Relaxed point defects in CaGe2O5 (P-1)

Each is one defect in a periodic cell, named by the atoms that it adds and removes. Nearby atoms may have rearranged, and its site needn't be the most stable one. Unless it was free, the lattice is the bulk crystal's, which may come from another functional.

Ca in place of one Ge atom (Ca11Ge19O50, charge -1, atomic moments summing to 0.9 μB), loosely relaxed in r2SCAN:
80
Lattice="-0.1638 7.5981 -6.3408 0.7967 8.3058 6.306 9.2503 5.3065 0.0006" pbc="T T T"
Ca -0.163 7.598 -6.34
O 1.656 8.889 -5.951
Ca 5.782 10.77 -4.974
Ge 2.824 8.777 -4.667
O 9.082 11.589 -4.671
O 2.879 7.254 -3.758
O 6.69 12.573 -3.69
O 7.599 9.944 -3.557
O 2.27 10.024 -3.548
Ge 2.981 11.758 -3.187
Ge 8.345 11.725 -3.059
O 3.772 13.456 -2.797
O 5.278 8.152 -2.673
O 9.097 13.462 -2.738
O 4.678 10.987 -2.622
O 8.449 16.267 -2.641
O 0.806 5.718 -2.486
Ge 4.823 9.523 -1.668
Ge 3.254 14.765 -1.722
Ge 8.646 14.812 -1.679
Ge 0.964 4.203 -1.632
O 3.68 6.263 -1.561
O 2.112 11.585 -1.589
Ca 1.84 7.576 -1.512
O 7.481 11.556 -1.503
Ca 5.632 12.857 -1.455
O 5.951 16.926 -1.549
Ca 9.428 18.148 -1.477
Ca 7.189 7.536 -1.419
O 4.74 3.867 -0.83
O 3.344 9.209 -0.76
O 1.886 14.253 -0.804
O 8.718 9.206 -0.742
O 7.185 14.493 -0.742
O 0.705 9.495 -0.484
O 4.549 14.852 -0.487
O 2.18 4.213 -0.351
O 6.069 9.498 -0.4
Ge 2.248 10.625 -0.068
Ge 3.774 5.284 -0.015
Ge 7.637 10.585 0.031
Ge 6.111 15.925 -0.023
O 7.705 16.998 0.314
O 5.336 6.357 0.45
O 3.816 11.713 0.362
O 9.18 11.715 0.446
O 2.7 6.718 0.704
O 1.166 12.004 0.705
O 6.54 12.001 0.722
O 7.999 6.958 0.767
O 5.145 17.343 0.792
Ca 0.456 3.063 1.44
Ca 4.253 8.354 1.418
Ca 2.693 13.674 1.383
O 3.935 4.284 1.511
O 2.404 9.654 1.467
Ca 8.045 13.634 1.474
O 6.205 14.947 1.523
Ge 1.239 6.398 1.641
O 7.772 9.625 1.552
Ge 5.062 11.687 1.631
Ge 8.92 17.008 1.596
Ge 6.63 6.445 1.684
O 9.078 15.493 2.45
O 1.436 4.943 2.603
O 5.207 10.223 2.585
O 4.606 13.058 2.635
O 0.788 7.748 2.7
O 6.112 7.753 2.76
Ge 1.539 9.485 3.022
Ge 6.903 9.451 3.148
Ge 5.341 14.758 3.134
O 7.614 11.186 3.511
O 2.284 11.265 3.522
O 3.194 8.636 3.652
O 7.006 13.956 3.72
O 0.804 9.622 4.636
Ge 7.062 12.433 4.63
Ca 4.104 10.439 4.937
O 8.23 12.322 5.914

Ge in place of one O atom (Ca10Ge21O49, charge +2), loosely relaxed in r2SCAN:
80
Lattice="-0.1638 7.5981 -6.3408 0.7967 8.3058 6.306 9.2503 5.3065 0.0006" pbc="T T T"
O 1.417 8.69 -5.957
O -0.07 6.675 -4.823
Ca 5.661 10.554 -4.829
Ge 2.695 8.692 -4.717
O 6.706 12.374 -3.788
O 2.823 7.278 -3.701
O 2.227 10.056 -3.723
O 7.68 9.979 -3.601
Ge 2.933 11.737 -3.197
Ge 8.391 11.706 -3.207
Ge 4.49 6.506 -3.143
O 5.251 8.221 -2.742
O 3.586 13.439 -2.702
O 9.146 13.376 -2.671
O 0.808 5.642 -2.63
O 4.614 10.977 -2.599
O 8.581 16.055 -2.585
Ge 1.089 4.193 -1.69
Ge 3.187 14.805 -1.675
Ge 4.82 9.521 -1.634
O 1.999 11.464 -1.639
O 7.506 11.603 -1.578
Ca 5.592 12.865 -1.566
O 3.712 6.281 -1.524
Ca 7.246 7.575 -1.545
Ge 8.721 14.628 -1.533
O 5.929 16.761 -1.537
Ca 9.46 18.138 -1.51
Ca 1.85 7.497 -1.433
O 4.951 3.857 -0.79
O 1.687 14.514 -0.794
O 8.864 9.147 -0.726
O 3.348 9.212 -0.716
O 7.149 14.458 -0.74
O 2.305 4.19 -0.403
O 6.147 9.483 -0.429
O 4.46 14.771 -0.426
O 0.698 9.414 -0.289
Ge 7.874 10.592 -0.197
Ge 3.864 5.272 -0.015
Ge 2.228 10.619 -0.044
Ge 6.034 15.846 0.046
O 3.727 11.863 0.208
O 5.458 6.346 0.292
O 9.357 11.786 0.301
O 7.623 16.954 0.395
O 2.835 6.702 0.743
O 1.13 12.032 0.656
O 4.961 17.287 0.663
O 8.158 6.762 0.758
O 6.468 12.196 1.009
Ca 0.539 3.016 1.398
Ca 4.26 8.376 1.414
Ca 2.572 13.791 1.367
O 4.01 4.349 1.549
Ge 6.684 6.171 1.529
O 2.46 9.746 1.54
Ca 8.121 13.747 1.5
Ge 1.335 6.43 1.606
Ge 4.806 11.942 1.578
O 6.144 14.915 1.558
Ge 8.936 16.993 1.597
Ge 7.078 10.568 2.007
O 5.205 10.422 2.41
O 1.365 4.924 2.527
O 0.87 7.773 2.636
O 9.139 15.552 2.579
O 4.376 13.147 2.748
O 6.069 7.287 2.806
Ge 1.574 9.467 3.127
Ge 6.986 8.714 3.368
O 7.84 11.453 3.43
O 2.331 11.146 3.617
O 3.263 8.67 3.688
O 6.986 14.062 3.687
Ge 7.209 12.627 4.649
O 9.929 14.592 4.733
Ca 4.251 10.525 4.826
O 8.458 12.557 5.894
Ge 0.804 8.334 6.268

Ge in place of one O atom (Ca10Ge21O49, charge +4), loosely relaxed in r2SCAN:
80
Lattice="-0.1638 7.5981 -6.3408 0.7967 8.3058 6.306 9.2503 5.3065 0.0006" pbc="T T T"
Ca 5.752 10.722 -4.953
O -0.006 6.719 -4.785
Ge 3.522 8.741 -4.082
O 2.867 7.146 -3.767
O 6.713 12.537 -3.789
O 7.683 10.052 -3.676
O 2.406 9.99 -3.603
Ge 2.986 11.844 -3.191
Ge 8.344 11.791 -3.171
O 4.965 8.567 -2.919
O 3.622 13.591 -2.79
O 0.839 5.793 -2.727
O 9.051 13.564 -2.702
O 4.661 11.174 -2.583
O 8.405 16.277 -2.452
Ge 1.017 4.463 -1.671
Ge 3.178 14.856 -1.669
O 3.773 6.323 -1.573
Ca 6.997 7.579 -1.632
Ge 4.776 9.762 -1.565
O 7.545 11.509 -1.555
O 2.086 11.57 -1.607
O 5.931 16.844 -1.596
Ca 1.839 7.612 -1.483
Ca 5.659 12.932 -1.522
Ge 8.596 14.797 -1.512
Ca 9.451 18.086 -1.532
O 8.824 9.066 -0.831
O 1.658 14.538 -0.78
O 4.896 3.917 -0.743
O 3.33 9.245 -0.707
Ge 0.783 2.132 -0.598
O 7.117 14.468 -0.637
O 2.305 4.323 -0.499
O 6.125 9.459 -0.467
O 4.44 14.812 -0.425
O 0.676 9.488 -0.34
Ge 9.565 20.918 -0.064
Ge 3.861 5.352 -0.005
Ge 2.233 10.648 -0.042
Ge 7.676 10.558 0.027
Ge 6.036 15.909 -0.03
O 3.871 11.706 0.248
O 5.442 6.433 0.347
O 9.273 11.584 0.306
O 7.627 16.958 0.4
O 8.178 6.641 0.648
O 4.961 17.324 0.631
O 2.738 6.734 0.685
O 1.164 12.045 0.694
O 6.604 11.952 0.736
Ca 2.689 13.747 1.283
Ca 8.038 13.646 1.442
O 3.985 4.382 1.527
Ca 4.236 8.318 1.473
O 7.853 9.503 1.52
Ge 5.077 11.589 1.531
Ge 1.268 6.311 1.565
Ge 6.676 6.413 1.614
O 2.469 9.826 1.584
O 6.128 14.97 1.592
Ge 8.932 17.01 1.592
Ca 0.434 2.805 2.047
O 5.267 10.151 2.52
O 1.427 4.879 2.569
O 0.785 7.699 2.581
O 9.094 15.537 2.585
O 6.235 7.687 2.721
O 4.513 12.826 2.691
Ge 1.477 9.366 2.987
Ge 6.936 9.408 3.126
Ge 5.223 14.47 3.076
O 7.651 11.153 3.509
O 6.99 13.932 3.659
O 3.103 8.76 3.784
O 2.107 11.077 3.961
Ge 7.106 12.427 4.567
Ca 4.347 10.624 4.709
O 9.832 14.486 4.758
O 8.325 12.309 5.885

Ge in place of one O atom (Ca10Ge21O49, charge -2), loosely relaxed in r2SCAN:
80
Lattice="-0.1638 7.5981 -6.3408 0.7967 8.3058 6.306 9.2503 5.3065 0.0006" pbc="T T T"
Ca 5.717 10.786 -4.893
O 9.109 11.837 -4.775
Ge 2.824 8.75 -4.646
O 6.663 12.593 -3.701
O 2.94 7.251 -3.632
O 7.566 10 -3.623
O 2.335 10.095 -3.559
Ge 4.575 6.475 -3.152
Ge 8.343 11.728 -3.153
Ge 2.97 11.863 -3.114
O 9.103 13.461 -2.718
O 0.775 5.65 -2.593
O 5.326 8.164 -2.622
O 4.67 11.025 -2.591
O 8.422 16.241 -2.647
O 3.618 13.537 -2.536
Ge 4.816 9.544 -1.66
Ge 8.625 14.791 -1.665
Ge 0.951 4.174 -1.63
O 2.029 11.548 -1.567
O 7.483 11.559 -1.567
O 5.858 16.898 -1.574
O 3.737 6.261 -1.545
Ca 1.832 7.523 -1.504
Ca 7.237 7.528 -1.467
Ca 5.585 12.912 -1.498
Ge 3.135 15.055 -1.489
Ca 9.388 18.07 -1.46
O 3.326 9.22 -0.766
O 1.607 14.304 -0.829
O 7.142 14.508 -0.769
O 4.907 3.921 -0.699
O 8.713 9.18 -0.731
O 2.258 4.328 -0.451
O 0.65 9.482 -0.439
O 6.064 9.536 -0.386
O 4.588 14.738 -0.394
Ge 9.799 21.096 -0.071
Ge 3.816 5.342 0.012
Ge 2.217 10.636 -0.04
Ge 7.649 10.597 -0.018
Ge 6.049 15.929 0.003
O 9.234 11.65 0.317
O 3.815 11.752 0.324
O 7.737 16.976 0.252
O 5.378 6.433 0.4
O 8.083 6.739 0.705
O 2.714 6.751 0.689
O 1.163 12.046 0.732
O 6.596 12.039 0.697
O 5.277 17.304 0.994
Ca 8.082 13.705 1.349
Ca 4.215 8.385 1.395
Ca 2.657 13.762 1.405
Ca 0.426 3.061 1.543
O 2.345 9.703 1.478
Ge 5.091 11.729 1.543
O 6.23 14.917 1.549
O 3.969 4.451 1.59
Ge 1.24 6.378 1.58
Ge 6.646 6.436 1.645
O 7.793 9.668 1.558
Ge 8.907 17.03 1.589
O 0.674 7.749 2.488
O 5.261 10.231 2.463
O 9.035 15.543 2.502
O 1.412 4.954 2.592
O 6.154 7.764 2.693
O 4.618 12.973 2.706
Ge 1.448 9.401 3.063
Ge 6.903 9.443 3.149
O 3.086 8.515 3.392
O 2.147 11.195 3.533
O 7.618 11.165 3.644
O 7.027 13.968 3.699
Ca 4.293 10.818 4.48
O 9.694 14.382 4.562
Ge 7.174 12.523 4.669
O 8.375 12.467 5.971
Ge 2.562 9.525 6.124

Ge in place of one O atom (Ca10Ge21O49, charge -4), loosely relaxed in r2SCAN:
80
Lattice="-0.1638 7.5981 -6.3408 0.7967 8.3058 6.306 9.2503 5.3065 0.0006" pbc="T T T"
O 1.615 8.654 -6.068
Ca 5.782 10.759 -4.951
O 0.102 6.687 -4.841
Ge 2.78 8.597 -4.722
O 6.789 12.6 -3.907
O 7.703 10.093 -3.755
O 2.878 7.165 -3.711
O 2.283 9.9 -3.667
Ge 8.401 11.83 -3.287
Ge 4.558 6.415 -3.117
Ge 2.978 11.641 -3.146
O 0.817 5.695 -2.677
O 9.128 13.506 -2.696
O 5.275 8.118 -2.625
O 4.658 10.889 -2.629
O 3.552 13.209 -2.356
O 8.474 16.303 -2.337
O 7.389 11.537 -1.782
Ge 3.44 14.868 -1.769
Ge 0.971 4.231 -1.717
Ca 5.659 12.941 -1.671
Ge 4.784 9.462 -1.599
O 2.006 11.284 -1.605
Ge 8.686 14.797 -1.558
Ca 9.607 18.162 -1.638
O 3.68 6.222 -1.522
Ca 1.775 7.495 -1.42
Ca 7.236 7.576 -1.368
O 5.845 16.975 -1.389
O 1.838 14.541 -0.861
O 8.775 9.24 -0.78
O 4.971 3.903 -0.746
O 3.287 9.118 -0.721
O 7.124 14.51 -0.736
O 2.262 4.157 -0.468
O 6.012 9.49 -0.353
O 0.622 9.458 -0.246
O 4.436 14.88 -0.246
Ge 7.712 10.945 -0.143
O 9.249 12.163 -0.096
Ge 2.204 10.567 -0.002
Ge 3.881 5.351 0.074
Ge 6.067 15.903 0.076
O 3.72 11.712 0.34
O 5.439 6.438 0.445
O 7.634 16.983 0.406
O 8.339 6.646 0.606
O 6.359 12.279 0.554
O 1.154 12.046 0.663
O 2.634 6.601 0.761
O 5.126 17.326 0.91
Ca 0.798 2.966 1.195
Ca 2.729 13.701 1.301
Ca 4.122 8.277 1.432
Ca 8.099 13.682 1.448
Ge 0.954 6.222 1.525
O 2.367 9.667 1.537
Ge 5.024 11.703 1.55
O 4.031 4.324 1.566
O 6.238 14.941 1.607
Ge 8.941 17.012 1.578
Ge 6.861 6.688 1.699
Ge 8.121 9.98 1.933
O 4.964 10.27 2.548
O 1.614 4.8 2.612
O 0.803 7.731 2.567
O 9.057 15.568 2.567
O 4.607 13.021 2.678
Ge 1.476 9.407 3.097
Ge 6.43 8.886 3.264
O 5.194 7.44 3.447
O 7.792 11.39 3.404
O 2.194 11.202 3.539
O 3.108 8.751 3.73
O 7.041 14.031 3.784
Ge 7.257 12.507 4.636
O 9.88 14.555 4.686
Ca 4.15 10.638 4.76
O 8.548 12.401 5.862
Ge 0.879 8.254 6.197

Ge in place of one O atom (Ca10Ge21O49, charge +3, atomic moments summing to 0.8 μB), loosely relaxed in r2SCAN:
80
Lattice="-0.1638 7.5981 -6.3408 0.7967 8.3058 6.306 9.2503 5.3065 0.0006" pbc="T T T"
O 1.44 8.695 -5.972
O -0.038 6.686 -4.828
Ca 5.663 10.575 -4.836
Ge 2.701 8.687 -4.715
O 6.712 12.41 -3.807
O 2.849 7.261 -3.716
O 2.233 10.04 -3.706
O 7.687 10.003 -3.605
Ge 2.923 11.736 -3.196
Ge 8.403 11.733 -3.232
Ge 4.509 6.488 -3.149
O 5.271 8.208 -2.716
O 9.171 13.396 -2.698
O 3.565 13.459 -2.725
O 0.804 5.665 -2.608
O 4.621 10.984 -2.611
O 8.595 16.061 -2.596
Ge 1.063 4.204 -1.684
Ge 3.176 14.816 -1.677
Ca 7.259 7.56 -1.554
Ge 4.826 9.534 -1.647
O 2.008 11.457 -1.628
O 7.503 11.675 -1.609
Ca 5.572 12.905 -1.638
O 3.699 6.24 -1.549
Ca 1.891 7.523 -1.489
Ge 8.747 14.622 -1.539
O 5.925 16.788 -1.531
Ca 9.472 18.138 -1.469
O 4.93 3.854 -0.771
O 1.684 14.515 -0.791
O 7.141 14.485 -0.799
O 3.38 9.207 -0.703
O 8.822 9.176 -0.719
O 2.268 4.178 -0.385
O 6.18 9.541 -0.433
O 4.47 14.781 -0.448
O 0.709 9.388 -0.282
Ge 7.785 10.605 -0.272
Ge 3.831 5.261 -0.021
Ge 2.24 10.612 -0.039
Ge 6.036 15.856 0.056
O 3.772 11.838 0.189
O 5.428 6.364 0.278
O 9.196 11.703 0.441
O 7.632 16.949 0.399
O 2.755 6.691 0.688
O 8.171 6.783 0.742
O 1.144 12.026 0.664
O 4.977 17.285 0.681
O 6.547 12.064 1.006
Ca 0.563 3.024 1.375
Ca 4.217 8.333 1.431
Ca 2.597 13.775 1.367
Ge 6.69 6.176 1.475
O 2.474 9.763 1.547
Ca 8.139 13.758 1.493
O 6.153 14.88 1.541
O 3.992 4.36 1.551
Ge 1.304 6.406 1.628
Ge 4.824 11.88 1.571
Ge 8.943 17.006 1.606
Ge 7.084 10.579 2.111
O 5.224 10.388 2.456
O 1.359 4.91 2.553
O 0.864 7.78 2.623
O 9.14 15.559 2.58
O 6.067 7.335 2.731
O 4.431 13.117 2.708
Ge 1.573 9.477 3.126
Ge 7 8.654 3.434
O 7.824 11.419 3.528
O 2.309 11.164 3.617
O 3.253 8.68 3.687
O 6.997 14.043 3.679
Ge 7.194 12.644 4.697
O 9.935 14.591 4.729
Ca 4.218 10.524 4.85
O 8.438 12.599 5.945
Ge 0.821 8.347 6.269

Ge in place of one O atom (Ca10Ge21O49, charge -1, atomic moments summing to 0.6 μB), loosely relaxed in r2SCAN:
80
Lattice="-0.1638 7.5981 -6.3408 0.7967 8.3058 6.306 9.2503 5.3065 0.0006" pbc="T T T"
O 4.474 8.995 -5.288
Ca 5.736 10.78 -4.912
O 9.12 11.857 -4.79
Ge 2.826 8.744 -4.615
O 6.665 12.585 -3.699
O 2.922 7.235 -3.636
O 7.585 10.006 -3.624
O 2.291 10.053 -3.51
Ge 4.563 6.46 -3.152
Ge 8.347 11.739 -3.161
Ge 2.968 11.78 -3.148
O 3.694 13.471 -2.672
O 9.087 13.476 -2.713
O 0.778 5.672 -2.604
O 5.311 8.149 -2.636
O 4.67 10.999 -2.607
O 8.415 16.26 -2.619
Ge 4.814 9.527 -1.662
Ge 3.172 14.858 -1.67
Ge 0.936 4.202 -1.642
O 2.074 11.59 -1.556
O 7.496 11.553 -1.566
Ge 8.609 14.8 -1.649
O 5.852 16.922 -1.563
O 3.729 6.257 -1.539
Ca 1.826 7.534 -1.494
Ca 7.224 7.545 -1.474
Ca 5.613 12.869 -1.473
Ca 9.409 18.092 -1.462
O 3.325 9.223 -0.754
O 1.682 14.362 -0.836
O 7.112 14.518 -0.767
O 4.926 3.925 -0.706
O 8.721 9.179 -0.718
O 2.253 4.299 -0.467
O 0.648 9.502 -0.436
O 6.067 9.526 -0.394
O 4.48 14.832 -0.436
Ge 1.754 1.294 -0.155
Ge 3.816 5.325 0.01
Ge 2.224 10.639 -0.035
Ge 7.649 10.593 -0.014
Ge 6.052 15.956 0.003
O 9.232 11.655 0.329
O 3.824 11.762 0.326
O 7.729 16.982 0.263
O 5.369 6.417 0.425
O 2.724 6.73 0.706
O 8.079 6.744 0.713
O 6.595 12.036 0.693
O 1.168 12.052 0.722
Ca 4.223 8.384 1.395
Ca 8.073 13.699 1.372
Ca 2.661 13.758 1.409
O 2.356 9.699 1.498
Ge 5.096 11.726 1.549
O 6.165 14.876 1.511
Ca 0.382 3.079 1.599
O 3.935 4.362 1.551
Ge 1.239 6.371 1.584
O 7.78 9.667 1.563
Ge 8.914 17.035 1.587
Ge 6.641 6.436 1.662
O 0.71 7.746 2.519
O 5.261 10.223 2.46
O 9.03 15.542 2.493
O 1.42 4.95 2.604
O 6.156 7.765 2.711
O 4.612 12.955 2.726
Ge 1.436 9.427 3.071
Ge 6.899 9.455 3.161
O 3.121 8.571 3.496
O 2.126 11.198 3.546
O 7.627 11.173 3.635
O 7.028 13.976 3.683
Ca 4.294 10.852 4.458
O 9.699 14.415 4.576
Ge 7.186 12.533 4.658
O 8.412 12.473 5.942
Ge 9.951 13.546 6.281

Ge in place of one O atom (Ca10Ge21O49, charge -3, atomic moments summing to 0.7 μB), loosely relaxed in r2SCAN:
80
Lattice="-0.1638 7.5981 -6.3408 0.7967 8.3058 6.306 9.2503 5.3065 0.0006" pbc="T T T"
O 1.53 8.692 -6.031
Ca 5.764 10.751 -4.924
O 0.091 6.681 -4.832
Ge 2.779 8.618 -4.765
O 6.786 12.597 -3.875
O 2.883 7.192 -3.741
O 2.317 9.933 -3.706
O 7.682 10.081 -3.734
Ge 8.419 11.804 -3.275
Ge 2.975 11.658 -3.152
Ge 4.549 6.43 -3.147
O 0.822 5.646 -2.668
O 5.262 8.141 -2.656
O 9.174 13.452 -2.68
O 4.659 10.905 -2.623
O 8.534 16.175 -2.552
O 3.53 13.191 -2.307
O 7.428 11.563 -1.756
Ge 3.42 14.863 -1.778
Ge 0.982 4.217 -1.651
Ca 5.659 12.936 -1.664
Ge 4.782 9.471 -1.615
O 1.971 11.258 -1.627
Ge 8.715 14.763 -1.581
Ca 9.569 18.139 -1.573
O 3.692 6.226 -1.533
O 5.964 16.928 -1.502
Ca 1.799 7.468 -1.415
Ca 7.235 7.575 -1.41
O 1.821 14.553 -0.856
O 7.149 14.507 -0.766
O 4.955 3.92 -0.723
O 3.311 9.126 -0.701
O 8.768 9.224 -0.717
O 2.281 4.159 -0.417
O 6.072 9.511 -0.412
O 4.443 14.909 -0.283
O 0.621 9.437 -0.247
Ge 7.643 10.816 -0.174
Ge 2.205 10.573 -0.003
O 9.333 12.004 -0.033
Ge 6.082 15.91 0.016
Ge 3.854 5.34 0.069
O 3.713 11.713 0.327
O 5.443 6.454 0.422
O 7.661 16.994 0.36
O 6.358 12.264 0.539
O 8.286 6.673 0.633
O 1.147 12.047 0.66
O 2.652 6.614 0.779
O 5.082 17.354 0.759
Ca 2.722 13.704 1.301
Ca 0.632 2.929 1.406
Ca 8.092 13.692 1.414
Ca 4.091 8.298 1.454
Ge 5.018 11.703 1.539
O 4.058 4.382 1.6
Ge 0.998 6.253 1.552
O 2.353 9.697 1.552
O 6.241 14.982 1.574
Ge 8.935 17.015 1.58
Ge 6.794 6.64 1.694
Ge 8.092 10.267 2.033
O 5.029 10.246 2.505
O 1.593 4.831 2.602
O 0.792 7.747 2.561
O 9.054 15.574 2.572
O 4.607 13.03 2.658
Ge 1.47 9.427 3.121
Ge 6.543 8.776 3.16
O 5.193 7.408 3.391
O 7.783 11.41 3.534
O 2.199 11.175 3.615
O 3.104 8.751 3.728
O 7.03 14.049 3.756
Ge 7.245 12.587 4.704
O 9.841 14.529 4.691
Ca 4.218 10.604 4.753
O 8.526 12.441 5.923
Ge 0.873 8.278 6.223

Ge in place of one Ca atom (Ca9Ge21O50, charge +2), loosely relaxed in r2SCAN:
80
Lattice="-0.1638 7.5981 -6.3408 0.7967 8.3058 6.306 9.2503 5.3065 0.0006" pbc="T T T"
Ca 5.66 10.687 -4.854
O 0.028 6.752 -4.775
Ge 2.536 8.644 -4.817
O 1.625 10.039 -4.093
O 2.825 7.339 -3.664
O 7.651 10.071 -3.735
O 6.731 12.609 -3.748
Ge 4.536 6.49 -3.156
Ge 8.376 11.747 -3.189
Ge 2.931 11.855 -3.162
O 5.307 8.186 -2.666
O 3.592 13.497 -2.682
O 8.489 16.141 -2.69
O 0.783 5.624 -2.63
O 4.536 10.926 -2.648
O 9.127 13.399 -2.603
O 1.993 11.394 -1.691
Ge 0.956 4.185 -1.624
Ge 4.802 9.506 -1.617
O 7.46 11.511 -1.613
Ge 8.625 14.708 -1.574
Ge 3.168 14.86 -1.602
O 3.751 6.292 -1.523
Ca 7.205 7.544 -1.472
Ca 5.606 12.843 -1.501
O 5.879 16.862 -1.536
Ca 1.811 7.467 -1.434
Ca 9.395 18.076 -1.39
O 1.657 14.371 -0.824
O 4.926 3.896 -0.684
O 3.308 9.174 -0.735
O 8.744 9.187 -0.678
O 7.101 14.504 -0.744
O 2.295 4.227 -0.478
O 6.085 9.519 -0.361
O 4.485 14.766 -0.416
O 0.631 9.492 -0.348
Ge 7.67 10.61 -0.059
Ge 0.707 15.833 -0.098
Ge 3.815 5.279 -0.015
Ge 2.228 10.576 -0.017
Ge 6.013 15.923 0.016
O 2.4 16.678 0.027
O 3.801 11.701 0.327
O 9.213 11.726 0.325
O 7.635 16.994 0.342
O 5.56 6.424 0.389
O 1.148 11.997 0.674
O 6.604 11.97 0.749
O 2.743 6.668 0.759
O 4.909 17.344 0.768
O 8.46 7.012 1.068
Ca 4.225 8.351 1.467
O 2.358 9.655 1.546
Ca 2.637 13.667 1.462
Ca 8.054 13.692 1.472
O 6.177 14.982 1.55
O 3.892 4.332 1.566
Ge 1.205 6.384 1.585
O 7.931 9.638 1.615
Ge 5.064 11.734 1.59
Ge 8.91 16.987 1.594
Ge 6.792 6.502 1.664
Ge 9.381 8.494 1.924
O 1.245 4.81 2.465
O 5.248 10.276 2.576
O 4.588 13.078 2.63
O 9.064 15.548 2.595
O 0.764 7.696 2.668
O 6.203 7.815 2.687
Ge 1.492 9.444 3.15
Ge 6.835 9.51 3.206
O 3.173 8.653 3.678
O 2.201 11.135 3.655
O 7.666 11.128 3.727
O 7.017 13.951 3.684
Ge 7.198 12.542 4.712
O 9.831 14.533 4.766
Ca 4.151 10.55 4.867
O 8.456 12.59 5.98

Ge in place of one Ca atom (Ca9Ge21O50, charge +1, atomic moments summing to 0.8 μB), loosely relaxed in r2SCAN:
80
Lattice="-0.1638 7.5981 -6.3408 0.7967 8.3058 6.306 9.2503 5.3065 0.0006" pbc="T T T"
Ge -0.132 7.619 -6.332
O 1.518 8.549 -6.1
Ca 5.672 10.693 -4.882
O -0.026 6.679 -4.778
Ge 2.62 8.696 -4.738
O 1.972 10.081 -3.797
O 2.848 7.297 -3.687
O 7.617 10.052 -3.693
O 6.682 12.572 -3.726
Ge 4.54 6.464 -3.163
Ge 2.908 11.744 -3.187
Ge 8.361 11.739 -3.181
O 5.303 8.154 -2.654
O 4.558 10.91 -2.65
O 3.586 13.446 -2.694
O 9.12 13.419 -2.653
O 8.493 16.176 -2.713
O 0.78 5.629 -2.623
Ge 0.954 4.185 -1.62
Ge 4.795 9.489 -1.625
O 2.027 11.495 -1.608
O 7.47 11.548 -1.591
Ge 8.628 14.738 -1.623
Ge 3.163 14.81 -1.642
O 5.9 16.853 -1.557
O 3.72 6.263 -1.546
Ca 1.806 7.477 -1.458
Ca 5.585 12.825 -1.497
Ca 7.216 7.512 -1.449
Ca 9.423 18.131 -1.381
O 8.694 9.203 -0.752
O 1.674 14.457 -0.766
O 7.11 14.5 -0.773
O 4.906 3.88 -0.718
O 3.295 9.178 -0.744
O 2.269 4.228 -0.443
O 0.626 9.497 -0.377
O 6.063 9.521 -0.364
O 4.471 14.787 -0.435
Ge 7.656 10.609 -0.055
Ge 3.82 5.286 -0.013
Ge 2.222 10.593 -0.014
Ge 6.029 15.908 -0.007
O 3.809 11.694 0.344
O 9.219 11.709 0.34
O 7.647 16.987 0.343
O 5.452 6.397 0.391
O 2.738 6.69 0.738
O 1.146 12.007 0.711
O 6.596 11.983 0.745
O 4.954 17.328 0.744
O 8.284 6.83 0.865
Ca 2.641 13.694 1.444
Ca 8.068 13.696 1.444
Ca 4.226 8.364 1.453
O 2.354 9.657 1.543
O 6.181 14.965 1.532
O 3.92 4.347 1.557
Ge 1.224 6.4 1.591
Ge 6.717 6.43 1.64
O 7.88 9.65 1.584
Ge 5.07 11.719 1.601
Ge 8.903 16.994 1.613
Ge 9.465 8.576 1.843
O 1.293 4.875 2.532
O 5.249 10.261 2.583
O 4.588 13.066 2.626
O 9.066 15.545 2.596
O 0.766 7.716 2.659
O 6.201 7.785 2.655
Ge 1.499 9.449 3.154
Ge 6.86 9.483 3.179
O 3.179 8.647 3.691
O 2.222 11.14 3.659
O 7.675 11.121 3.704
O 7.016 13.939 3.672
Ge 7.187 12.518 4.691
O 9.868 14.535 4.755
Ca 4.144 10.522 4.895
O 8.437 12.578 5.957
